Relaxed structures: amorphous SiO2/HfO2 with an oxide layer of 50% Te and 50% V

Each slab has the added oxide between SiO2 below and HfO2 above. Learned potentials melted, quenched and relaxed it. DFT then relaxed only its middle, for up to 12 steps.

A slab (Hf24O114Si24Te4V4), relaxed in r2SCAN:
170
Lattice="10.5 0 0 0 10.5 0 0 0 31" pbc="T T F"
O 8.882 0.385 5.487
O 0.942 1.291 5.58
O 3.593 0.827 5.714
O 0.524 9.231 5.709
O 6.196 0.616 5.799
O 0.556 6.672 5.941
Si 10.387 0.167 6.067
O 2.601 3.229 6.222
Si 7.65 1.052 6.332
Si 2.325 1.642 6.323
O 7.774 2.646 6.28
O 9.667 4.363 6.438
O 2.803 8.039 6.446
O 5.389 7.23 6.629
Si 1.197 8.036 6.562
Si 4.857 0.524 6.697
O 7.023 5.058 6.703
O 4.294 5.002 7.034
Si 0.125 5.529 7.007
Si 8.195 3.984 7.059
Si 5.708 5.776 7.29
Si 4.173 8.086 7.306
Si 2.924 4.26 7.437
O 4.696 9.592 7.399
O 10.269 0.291 7.677
O 1.544 5.079 7.667
O 7.701 0.554 7.884
O 2.305 1.253 7.926
O 4.858 1.587 7.955
O 9.619 6.216 8.101
O 0.794 8.129 8.159
O 8.791 8.791 8.581
Si 8.999 10.402 8.587
O 8.339 3.732 8.655
Si 3.509 1.893 8.833
O 3.242 3.494 8.842
O 3.883 7.493 8.8
Si 9.894 7.629 8.838
O 5.988 5.991 8.878
Si 4.968 6.86 9.837
O 9.367 0.422 10.093
O 3.667 1.341 10.325
Si 8.29 3.573 10.264
O 10.254 7.469 10.401
O 1.294 9.758 10.433
O 5.714 8.033 10.63
O 9.87 3.459 10.663
O 1.502 5.223 10.722
O 7.518 2.215 10.751
O 4.094 5.976 10.877
O 7.674 4.925 10.952
Si 0.824 8.373 11.209
O 1.761 2.733 11.264
Si 0.715 3.966 11.37
O 7.244 10.008 11.36
Te 0.167 0.421 11.515
Si 2.648 6.004 11.589
Si 3.161 2.025 11.716
O 2.078 7.533 11.727
Si 6.672 8.548 11.835
Si 7.381 1.037 11.89
O 7.795 7.385 12.062
O 4.309 3.031 12.242
O 10.421 9.198 12.357
O 2.724 0.805 12.697
O 8.739 1.131 12.843
O 6.111 1.312 12.834
Te 7.695 5.517 12.831
O 0.355 4.335 12.911
O 6.828 3.752 13.108
O 2.734 5.353 13.058
O 5.893 8.789 13.245
Si 5.563 2.789 13.258
O 6.025 6.059 13.611
Si 1.66 4.444 13.943
O 2.204 2.968 14.124
O 0.449 1.08 14.339
O 2.19 9.477 14.381
V 6.034 7.599 14.578
Te 2.365 0.922 14.669
V 9.231 1.272 14.655
O 5.013 2.689 14.768
Te 1.455 7.81 15.024
O 1.284 5.307 15.237
O 8.704 10.44 15.404
O 8.746 2.661 15.501
O 4.713 7.679 15.485
O 7.474 7.661 15.5
O 10.304 8.16 15.737
V 4.63 3.123 16.444
O 3.085 3.748 16.54
O 1.69 0.09 16.601
O 2.266 7.349 16.706
Hf 8.596 8.732 16.933
O 5.721 4.321 16.955
Hf 1.817 5.224 17.23
O 10.12 1.541 17.397
O 4.473 1.709 17.371
O 7.069 9.816 17.418
O 0.109 4.325 17.495
Hf 8.991 3.181 17.603
V 0.69 0.334 17.902
O 10.047 9.579 18.105
O 3.73 5.607 18.281
O 4.303 9.344 18.303
O 7.458 2.072 18.411
O 8.023 7.755 18.649
O 7.806 4.634 18.652
Hf 3.275 7.569 18.7
O 1.793 1.713 18.789
Hf 5.748 5.242 18.845
Hf 3.557 0.593 18.897
O 1.427 6.405 18.885
Hf 6.245 9.14 19.038
O 1.954 9.613 19.005
O 5.333 7.273 19.12
Si 6.329 2.128 19.549
O 5.285 3.413 19.5
O 5.529 0.694 19.665
O 9.943 3.054 19.884
Hf 1.179 2.287 20.642
Hf 8.416 4.133 20.559
Hf 8.499 7.421 20.603
O 2.745 7.634 20.717
O 2.905 0.678 20.824
O 9.698 5.653 20.756
O 7.006 5.807 20.826
Hf 1.164 6.058 20.803
O 2.086 4.204 20.877
O 10.451 7.993 20.891
O 7.11 8.991 20.875
Hf 1.258 9.492 20.905
O 0.204 0.59 20.975
O 7.101 2.486 20.955
O 4.555 5.831 22.103
O 4.614 9.356 22.123
O 4.571 2.401 22.171
Hf 3.554 4.1 22.641
O 8.062 4.142 22.591
O 8.053 7.487 22.611
Hf 3.711 0.627 22.748
O 7.927 0.56 22.703
O 2.081 2.337 22.664
O 2.097 6.004 22.696
Hf 3.686 7.607 22.718
O 2.175 9.35 22.712
Hf 6.537 2.358 22.969
Hf 6.536 5.862 22.968
Hf 6.537 9.359 22.972
O 5.646 0.609 23.594
O 10.122 2.349 23.625
O 5.648 4.109 23.587
O 10.121 5.855 23.628
O 5.646 7.609 23.595
O 10.12 9.353 23.637
Hf 9.058 0.607 24.341
Hf 9.06 4.108 24.328
Hf 9.058 7.607 24.337
O 2.699 0.605 24.514
O 2.701 4.109 24.513
O 2.703 7.607 24.525
Hf 1.372 2.354 24.561
Hf 1.373 5.856 24.563
Hf 1.373 9.353 24.567
O 7.844 2.357 24.688
O 7.842 5.851 24.684
O 7.842 9.353 24.694
O 0.333 0.608 25.41
O 0.333 4.102 25.401
O 0.332 7.602 25.409

A slab (Hf24O114Si24Te4V4), relaxed in r2SCAN:
170
Lattice="10.5 0 0 0 10.5 0 0 0 30" pbc="T T F"
O 8.595 2.858 5.184
O 10.207 0.818 5.448
O 0.786 3.398 5.36
O 5.875 2.416 5.505
O 2.65 5.409 5.522
O 3.262 2.797 5.658
O 3.583 8.041 5.732
O 1.741 9.798 5.724
Si 10.053 2.413 5.786
O 4.184 0.282 5.944
Si 7.246 3.088 6.085
Si 2.167 3.931 6.063
O 9.866 8.601 6.142
Si 4.482 1.883 6.189
O 5.073 6.066 6.296
Si 3.532 6.531 6.336
O 7.477 7.368 6.333
Si 3.209 9.513 6.319
Si 0.245 10.005 6.258
O 7.181 4.684 6.367
Si 6.567 6.095 6.87
Si 8.673 8.107 7.166
O 10.048 2.59 7.396
O 7.49 2.323 7.494
O 2.063 4.099 7.697
O 4.572 2.184 7.778
O 0.291 10.341 7.848
O 2.935 6.519 7.856
O 3.147 9.309 7.922
O 8.343 9.506 7.961
Si 8.811 2.454 8.416
O 8.938 7.068 8.435
O 6.499 6.269 8.491
Si 2.335 5.307 8.768
Si 9.527 10.202 8.858
O 8.821 3.839 9.201
O 9.023 1.167 9.335
Si 4.606 1.714 9.346
Si 3.567 9.454 9.444
O 4.711 0.105 9.461
O 0.947 5.671 9.505
Si 7.665 6.801 9.484
O 3.457 5.05 9.953
O 3.27 2.078 10.19
O 5.855 2.318 10.21
O 4.231 8.211 10.238
O 7.27 8.197 10.207
O 9.901 9.437 10.192
O 2.196 9.773 10.251
O 7.787 5.653 10.634
Si 8.623 4.268 10.728
O 7.226 0.281 11.118
Si 0.484 5.826 11.051
O 10.04 7.105 11.233
Si 6.845 1.826 11.408
O 7.999 2.977 11.467
O 10.017 4.592 11.474
Si 7.191 9.201 11.49
Si 9.908 8.652 11.594
Si 2.698 2.161 11.722
O 1.958 3.576 11.803
Te 3.367 5.054 11.896
O 1.814 6.15 11.936
Si 4.425 8.227 11.868
Si 1.982 9.871 11.861
O 1.741 0.939 12.142
O 5.848 8.863 12.287
O 4.353 6.713 12.371
O 8.524 8.915 12.379
O 0.68 9.127 12.441
O 3.292 9.2 12.524
O 3.895 2.144 12.81
O 6.384 1.917 12.958
Si 5.046 1.767 13.88
O 4.923 0.202 14.35
Te 8.711 3.08 14.494
O 1.537 5.11 14.472
O 8.399 1.412 15.218
O 5.12 2.711 15.155
O 7.567 4.351 15.311
V 1.144 4.395 15.83
O 2.052 2.947 15.855
O 9.954 3.448 15.929
V 4.697 10.097 15.986
O 5.034 8.383 16.052
O 3.082 0.001 16.291
O 4.815 5.147 16.378
O 10.064 5.825 16.431
O 5.708 0.686 16.83
Te 3.97 6.73 16.864
O 0.305 0.783 17.031
Hf 5.527 3.219 17.058
Hf 8.297 4.788 17.234
O 2.065 5.164 17.24
Hf 8.882 1.164 17.301
Hf 2.111 1.483 17.332
O 7.612 2.772 17.407
Te 9.774 7.571 17.365
O 7.786 10.046 17.596
O 8.093 6.783 17.699
O 4.117 2.473 18.221
O 6.436 4.685 18.384
O 4.631 9.691 18.424
O 1.131 3.015 18.53
V 6.274 10.173 18.542
O 4.554 6.864 18.598
O 0.601 6.954 18.583
V 1.026 4.793 18.66
O 9.654 4.643 18.784
O 2.31 0.697 19.189
O 9.318 1.412 19.328
O 9.443 8.647 19.309
O 6.388 1.097 19.501
O 6.525 8.716 19.586
O 2.556 8.299 19.934
O 1.651 5.113 20.072
Hf 0.841 1.605 20.301
Hf 4.002 1.644 20.322
Hf 6.005 4.975 20.328
Hf 4.45 8.408 20.253
Hf 0.726 8.324 20.363
O 7.642 6.255 20.607
O 7.591 3.655 20.723
Hf 9.193 4.92 20.746
Hf 8.047 1.599 20.824
Hf 8.112 8.326 20.764
O 2.397 2.54 20.929
O 5.078 3.258 20.998
O 5.107 6.676 21.119
O 0.361 10.207 21.096
O 4.651 10.276 21.082
O 10.13 3.104 21.161
O 10.186 6.781 21.172
O 7.815 10.205 21.25
O 3.75 1.447 22.77
O 9 1.453 22.764
O 3.746 4.951 22.768
O 8.995 4.953 22.765
O 8.998 8.444 22.767
O 3.748 8.451 22.771
O 1.025 1.446 22.966
O 6.277 1.447 22.957
O 1.023 4.947 22.97
O 6.273 4.947 22.958
O 1.025 8.441 22.969
O 6.275 8.448 22.959
Hf 5.159 3.196 23.249
Hf 5.159 6.697 23.247
Hf 10.411 3.196 23.252
Hf 10.409 6.694 23.258
Hf 5.159 10.198 23.252
Hf 10.412 10.194 23.251
Hf 7.746 1.447 24.347
Hf 7.743 4.946 24.349
Hf 7.744 8.446 24.35
Hf 2.496 1.444 24.355
Hf 2.497 4.945 24.356
Hf 2.497 8.443 24.358
O 3.79 3.196 24.721
O 9.038 3.199 24.72
O 3.793 6.697 24.724
O 9.038 6.696 24.729
O 3.79 10.199 24.727
O 9.038 10.2 24.718
O 1.348 3.195 24.782
O 6.596 3.197 24.775
O 1.35 6.694 24.788
O 6.597 6.697 24.773
O 1.348 10.193 24.78
O 6.598 10.197 24.776

A slab (Hf24O114Si24Te4V4), relaxed in r2SCAN:
170
Lattice="10.5 0 0 0 10.5 0 0 0 30" pbc="T T F"
O 2.804 2.815 5.276
O 8.186 3.61 5.257
O 5.684 2.677 5.423
O 4.209 0.537 5.487
O 9.304 6.249 5.513
O 7.726 0.898 5.641
O 0.268 4.088 5.597
O 0.856 7.983 5.698
Si 4.201 2.12 5.849
Si 7.235 2.443 5.931
Si 9.264 4.665 5.93
O 8.827 8.846 5.94
O 6.186 9.282 5.919
O 3.549 8.567 6.006
Si 1.425 3.113 6.167
Si 9.853 7.605 6.25
Si 4.667 9.713 6.307
Si 7.643 9.903 6.332
O 0.707 1.694 6.561
Si 2.077 8.446 6.682
O 1.689 9.894 7.287
O 4.124 2.274 7.454
O 8.797 4.752 7.485
O 7.365 2.613 7.554
O 1.978 3.761 7.553
Si 0.971 0.713 7.844
O 2.145 7.383 7.915
O 10.065 7.369 7.876
O 4.688 10.034 7.896
O 7.71 10.076 7.943
Si 2.926 2.761 8.421
Si 7.881 3.848 8.472
O 10.11 0.345 8.607
O 1.993 1.491 8.851
Si 0.854 7.152 8.879
O 6.62 4.378 9.338
Si 4.844 0.035 9.458
Si 7.496 9.563 9.464
O 8.992 3.406 9.627
O 0.828 5.742 9.592
O 3.21 3.655 9.741
O 4.431 1.552 9.802
O 6.85 8.079 9.752
O 0.663 8.487 9.828
O 6.371 0.079 9.989
Si 10.353 9.885 9.963
Te 0.176 3.973 10.412
O 8.817 9.636 10.386
O 4.006 9.659 10.537
Si 3.873 2.648 10.845
Si 6.15 4.555 10.903
O 0.727 0.278 10.951
O 5.585 6.073 10.985
Si 6.467 7.421 11.2
O 5.082 3.484 11.486
O 9.886 5.198 11.596
O 2.749 2.017 11.787
O 7.409 4.402 11.904
O 7.853 6.971 11.942
Si 1.259 1.35 12.04
O 0.225 2.606 11.998
Si 4.292 9.398 12.124
O 5.612 8.424 12.155
Si 8.487 5.52 12.34
O 2.937 8.684 12.683
O 4.516 0.193 13.121
O 1.47 0.368 13.316
Si 2.036 9.429 13.833
O 8.842 5.479 13.905
O 0.947 8.384 14.404
Si 4.263 0.363 14.788
O 3.075 9.736 15.055
O 0.907 2.402 15.232
O 6.523 6.389 15.193
O 8.996 8.069 15.212
V 8.302 6.462 15.264
O 5.622 10.226 15.406
O 10.299 10.398 15.36
O 3.706 1.696 15.492
Te 5.243 7.804 15.514
Si 10.421 8.789 15.635
V 10.214 1.538 16.01
O 8.906 2.74 16.252
O 8.177 0.274 16.512
O 8.872 5.713 16.525
O 3.481 4.361 16.632
Te 2.318 5.854 16.709
O 4.031 7.003 16.704
Hf 2.425 2.628 16.802
O 6.357 8.391 16.906
V 6.729 10.303 17.01
O 0.443 8.32 17.069
O 1.106 4.274 17.33
O 0.59 1.352 17.43
O 5.858 1.146 17.501
O 6.567 4.196 17.556
V 8.055 3.445 17.66
O 2.019 6.39 18.533
O 8.952 4.429 18.653
O 2.544 2.25 18.775
O 7.767 2.253 18.913
O 7.21 9.892 18.896
O 2.001 9.845 19.111
Hf 0.674 8.253 19.157
O 9.953 9.894 19.233
Hf 0.526 4.719 19.254
O 4.593 6.191 19.277
O 7.153 6.401 19.319
O 10.074 6.512 19.324
O 5.022 2.87 19.422
O 4.702 9.937 19.396
Hf 5.912 4.701 19.535
Te 5.952 8.051 19.511
Hf 0.816 0.985 19.554
Hf 5.961 1.055 19.6
O 10.463 2.802 19.601
O 2.146 4.529 20.501
Hf 3.394 2.773 20.678
Hf 8.725 2.838 20.743
Hf 3.251 6.262 20.733
Hf 8.625 6.346 20.748
O 2.099 7.933 20.699
Hf 3.252 9.792 20.732
Hf 8.584 9.882 20.734
O 7.379 4.411 20.879
O 7.287 8.238 20.939
O 2.159 1.085 21.044
O 7.409 1.078 21.023
O 9.932 1.006 21.214
O 4.646 1.109 21.232
O 4.599 4.581 21.241
O 9.893 4.678 21.195
O 4.645 8.008 21.159
O 9.831 8.141 21.174
O 3.489 2.824 22.858
O 8.74 2.832 22.861
O 3.495 6.329 22.857
O 8.743 6.328 22.863
O 3.493 9.835 22.861
O 8.744 9.828 22.862
O 0.768 2.829 23.057
O 6.018 2.827 23.055
O 0.77 6.327 23.051
O 6.02 6.329 23.058
O 0.77 9.828 23.059
O 6.022 9.829 23.052
Hf 4.903 1.077 23.345
Hf 10.156 1.078 23.345
Hf 4.907 4.578 23.341
Hf 10.154 4.578 23.346
Hf 4.908 8.08 23.343
Hf 10.156 8.077 23.346
Hf 2.241 2.827 24.445
Hf 7.489 2.827 24.445
Hf 2.242 6.326 24.44
Hf 7.493 6.327 24.448
Hf 2.242 9.828 24.447
Hf 7.491 9.828 24.445
O 3.535 1.079 24.821
O 8.783 1.08 24.816
O 3.536 4.577 24.811
O 8.786 4.58 24.821
O 3.536 8.08 24.813
O 8.786 8.078 24.819
O 1.093 1.079 24.873
O 6.342 1.077 24.872
O 1.095 4.581 24.871
O 6.344 4.578 24.87
O 1.095 8.075 24.872
O 6.345 8.082 24.873

A slab (Hf24O114Si24Te4V4), relaxed in r2SCAN:
170
Lattice="10.5 0 0 0 10.5 0 0 0 30" pbc="T T F"
O 7.322 1.73 5.212
O 6.641 9.567 5.291
O 9.236 10.458 5.32
O 0.609 8.67 5.436
O 7.77 4.581 5.529
O 7.495 7.1 5.477
O 1.306 0.767 5.68
O 10.034 6.24 5.743
Si 7.697 0.242 5.764
O 2.22 6.694 5.937
O 4.83 7.526 5.879
Si 6.352 8.117 6.023
Si 0.179 10.134 5.975
Si 7.357 3.101 6.118
Si 8.454 5.959 6.12
O 3.028 2.708 6.15
O 4.219 4.967 6.239
Si 0.727 7.261 6.237
Si 3.73 6.478 6.504
O 5.844 3.1 6.735
Si 1.938 1.7 6.852
Si 4.263 3.494 6.906
O 8.655 2.882 7.047
O 7.672 0.173 7.398
O 6.643 8.289 7.606
O 0.143 10.117 7.605
O 0.671 2.4 7.653
O 8.443 6.073 7.753
O 0.541 7.594 7.838
O 2.887 0.908 7.938
O 3.634 6.554 8.101
Si 9.725 2.888 8.234
Si 7.491 9.409 8.407
O 3.903 3.24 8.499
Si 0.024 8.908 8.686
O 8.911 8.744 8.794
O 10.012 4.357 8.869
Si 3.787 1.65 9.06
O 5.354 1.279 9.208
Si 8.879 5.465 9.16
O 9.244 1.914 9.418
Si 3.867 7.14 9.601
O 7.475 4.902 9.773
O 3.859 8.779 9.789
O 6.94 9.839 9.824
O 5.3 6.53 10.019
O 9.496 6.485 10.246
O 0.54 9.216 10.201
Si 6.203 0.624 10.43
O 3.105 0.88 10.375
O 2.726 6.53 10.59
Si 6.416 5.652 10.75
Si 3.765 9.965 10.948
Si 8.822 1.839 10.974
O 7.217 1.675 11.08
O 9.505 0.486 11.54
O 5.203 10.479 11.501
O 5.789 4.462 11.63
Si 10.253 9.569 11.627
O 7.248 6.699 11.673
Si 8.865 6.837 11.702
O 9.293 3.178 11.752
O 3.534 3.163 12.012
O 9.242 8.364 12.021
Si 2.427 6.1 12.121
O 1.435 4.794 12.155
O 3.127 9.321 12.244
Te 1.71 3.01 12.736
Si 4.579 4.231 12.663
O 9.374 5.728 12.767
O 3.807 5.658 12.862
O 0.739 9.714 12.897
O 1.712 7.271 12.953
Si 2.039 8.834 13.328
V 9.106 4.05 13.381
O 7.725 2.963 13.741
O 0.014 3.451 14.009
O 5.146 3.697 14.064
O 2.459 3.167 14.453
O 2.558 8.988 14.816
O 4.132 0.947 14.939
V 6.687 3.834 14.941
O 8.364 4.852 14.941
O 6.191 5.643 15.456
V 3.002 1.841 15.6
Te 7.768 6.695 15.744
O 1.648 0.763 15.87
Te 4.48 7.248 16.125
O 6.529 2.925 16.224
O 6.271 7.859 16.577
O 0.687 8.737 16.587
V 1.984 9.616 16.576
Te 7.587 0.233 17.053
O 3.696 8.752 17.114
O 3.525 2.32 17.162
O 4.026 5.929 17.332
O 8.443 5.997 17.312
O 8.769 9.328 17.366
O 8.522 1.768 17.591
O 2.071 10.219 18.311
O 7.025 10.334 18.817
Hf 3.7 2.411 19.138
O 5.058 3.928 19.144
O 10.336 3.972 19.052
O 2.532 4.128 19.128
O 10.277 7.536 19.147
O 4.545 0.506 19.241
Hf 9.202 5.766 19.16
O 2.47 7.364 19.178
O 4.988 7.567 19.222
Hf 3.572 9.136 19.26
Hf 3.747 5.773 19.391
O 9.843 0.456 19.462
Hf 9.023 2.422 19.452
Hf 8.878 9.071 19.515
O 7.914 4.312 19.786
O 7.849 7.155 19.775
O 2.129 2.016 20.416
O 7.366 2.007 20.533
Hf 6.07 0.422 20.626
Hf 1.16 4 20.641
Hf 0.93 0.4 20.687
Hf 6.234 3.807 20.71
Hf 1.127 7.444 20.689
Hf 6.212 7.639 20.748
O 2.188 9.31 20.802
O 2.318 5.711 21.022
O 7.42 9.345 20.959
O 4.895 2.231 21.14
O 5.223 5.708 21.075
O 10.232 5.701 21.068
O 4.856 9.233 21.143
O 10.214 2.323 21.168
O 10.182 9.121 21.18
O 0.85 0.464 22.818
O 6.099 0.464 22.808
O 0.848 3.962 22.815
O 6.097 3.967 22.808
O 0.85 7.467 22.814
O 6.098 7.463 22.806
O 3.571 0.467 23.001
O 8.824 0.464 23.008
O 3.567 3.964 23
O 8.822 3.966 23.008
O 3.572 7.465 23.008
O 8.82 7.468 23.002
Hf 4.687 2.216 23.287
Hf 9.939 2.216 23.3
Hf 4.685 5.714 23.289
Hf 9.935 5.718 23.293
Hf 4.688 9.217 23.287
Hf 9.94 9.215 23.299
Hf 2.106 0.464 24.399
Hf 7.351 0.463 24.394
Hf 2.101 3.963 24.398
Hf 7.348 3.964 24.394
Hf 2.101 7.465 24.398
Hf 7.348 7.464 24.393
O 0.807 2.216 24.775
O 3.251 2.215 24.817
O 6.055 2.217 24.761
O 8.496 2.215 24.82
O 0.804 5.719 24.766
O 3.246 5.711 24.818
O 6.051 5.715 24.765
O 8.494 5.717 24.817
O 0.809 9.214 24.773
O 3.252 9.218 24.817
O 6.056 9.216 24.762
O 8.497 9.213 24.821

A slab (Hf24O114Si24Te4V4), relaxed in r2SCAN:
170
Lattice="10.5 0 0 0 10.5 0 0 0 30" pbc="T T F"
O 9.89 1.242 5.215
O 2.17 0.05 5.256
O 4.675 0.869 5.281
O 7.197 1.579 5.458
O 4.207 8.718 5.618
O 5.341 3.475 5.736
Si 0.76 0.581 5.909
Si 3.661 10.243 5.886
Si 5.706 1.906 6.001
O 4.379 6.017 5.995
O 2.787 3.875 6.098
Si 8.631 1.666 6.208
Si 4.265 4.461 6.45
Si 4.683 7.5 6.608
O 0.191 9.733 6.615
O 1.183 1.843 6.834
O 8.65 3.185 6.798
O 0.354 4.46 6.766
O 6.298 7.531 6.87
Si 1.56 3.396 7.045
O 8.454 5.859 7.173
Si 9.352 4.511 7.401
O 8.646 0.603 7.451
O 3.704 10.429 7.511
O 5.608 1.663 7.618
Si 7.62 7.162 7.757
O 8.622 8.437 7.754
Si 9.533 9.768 7.758
O 3.813 7.754 7.964
O 4.452 4.374 8.075
Si 4.726 0.668 8.541
O 2.054 3.38 8.59
O 9.582 4.357 8.998
O 10.486 10.072 9.02
Si 3.571 3.424 9.159
O 3.989 1.857 9.401
O 7.316 6.953 9.363
Si 3.832 7.235 9.533
O 5.641 10.258 9.471
O 4.984 6.152 9.783
O 7.178 4.52 10.183
O 2.441 6.7 10.219
Si 8.691 3.937 10.279
Si 6.469 5.97 10.375
O 8.548 2.33 10.508
O 4.143 8.491 10.486
Si 0.544 10.189 10.512
O 3.533 4.097 10.615
O 1.773 0.718 10.853
O 1.066 8.75 10.913
Si 5.124 9.675 10.894
O 9.692 0.025 11.319
O 9.551 4.536 11.505
Si 1.734 7.434 11.5
O 4.287 0.242 11.722
Si 9.103 1.443 11.754
O 6.403 9.233 11.751
O 6.347 6.176 11.996
Si 2.857 0.906 12.08
Si 3.141 3.959 12.182
O 0.514 6.625 12.212
O 10.41 2.199 12.338
O 3.25 2.392 12.536
O 1.57 4.282 12.478
Si 0.027 3.799 12.577
O 2.729 7.83 12.748
O 7.856 1.105 12.765
O 4.169 4.939 12.982
V 7.297 9.941 13.104
O 8.576 9.006 13.176
O 2.321 0.133 13.397
Si 5.574 5.699 13.387
Te 9.926 7.103 13.742
O 9.692 3.974 13.939
V 2.173 8.985 13.989
O 0.406 8.712 14.069
O 6.531 4.658 14.221
O 5.409 6.983 14.38
O 6.471 9.683 14.591
O 0.474 6.356 15.102
O 2.978 8.782 15.32
Si 9.782 3.267 15.428
O 7.979 7.582 15.438
V 6.416 8.048 15.482
O 9.472 1.704 15.686
O 0.797 3.632 15.75
Te 6.679 3.856 15.998
O 3.507 3.697 16.167
O 8.573 4.14 16.154
V 2.125 3.523 16.949
O 6.054 8.432 17.04
Te 8.8 0.332 17.111
O 6.336 5.263 17.102
Te 10.38 6.611 17.067
O 1.86 1.871 17.273
O 0.728 8.268 17.294
O 7.337 1.479 17.361
O 1.276 5.367 17.47
O 10.044 0.67 18.583
O 7.977 9.937 18.762
O 2.533 3.601 18.907
O 5.23 3.359 19.016
O 7.719 6.919 19.011
O 7.712 3.491 19.066
O 5.217 6.897 19.141
O 2.222 10.359 19.13
O 5.317 10.441 19.143
O 0.042 3.467 19.2
O 10.415 6.757 19.168
O 2.461 6.872 19.206
Hf 1.311 1.754 19.264
Hf 6.455 1.76 19.286
Hf 6.533 5.202 19.299
Hf 1.395 8.546 19.33
Hf 6.445 8.579 19.313
Hf 1.311 5.159 19.599
Hf 9.101 10.399 20.548
Hf 3.944 3.426 20.588
Hf 9.086 3.408 20.57
Hf 3.905 6.905 20.642
Hf 8.984 6.922 20.628
Hf 3.846 10.422 20.575
O 7.94 1.557 20.652
O 2.768 1.737 20.701
O 7.961 5.185 20.84
O 0.009 8.788 20.822
O 2.789 8.666 20.867
O 7.915 8.691 20.876
O 0.006 1.533 20.991
O 5.261 1.707 21.049
O 2.775 5.103 20.981
O 5.302 5.117 21.009
O 5.265 8.656 21.035
O 10.459 5.168 21.122
O 4.122 3.404 22.71
O 9.373 3.398 22.706
O 4.114 6.914 22.714
O 9.366 6.908 22.707
O 4.112 10.411 22.711
O 9.363 10.409 22.705
O 1.4 3.406 22.898
O 6.649 3.406 22.898
O 1.393 6.908 22.905
O 6.641 6.909 22.908
O 1.391 10.409 22.905
O 6.64 10.407 22.907
Hf 0.278 1.658 23.191
Hf 5.528 1.658 23.194
Hf 0.284 5.154 23.189
Hf 5.532 5.155 23.195
Hf 0.278 8.659 23.191
Hf 5.526 8.659 23.199
Hf 2.865 3.406 24.293
Hf 8.117 3.403 24.289
Hf 2.863 6.908 24.296
Hf 8.116 6.906 24.292
Hf 2.861 10.409 24.295
Hf 8.114 10.407 24.291
O 1.714 1.661 24.72
O 4.156 1.659 24.668
O 6.966 1.659 24.719
O 9.406 1.653 24.664
O 1.72 5.155 24.719
O 4.16 5.157 24.664
O 6.972 5.154 24.719
O 9.411 5.152 24.657
O 1.714 8.659 24.718
O 4.155 8.663 24.671
O 6.967 8.657 24.722
O 9.407 8.658 24.662
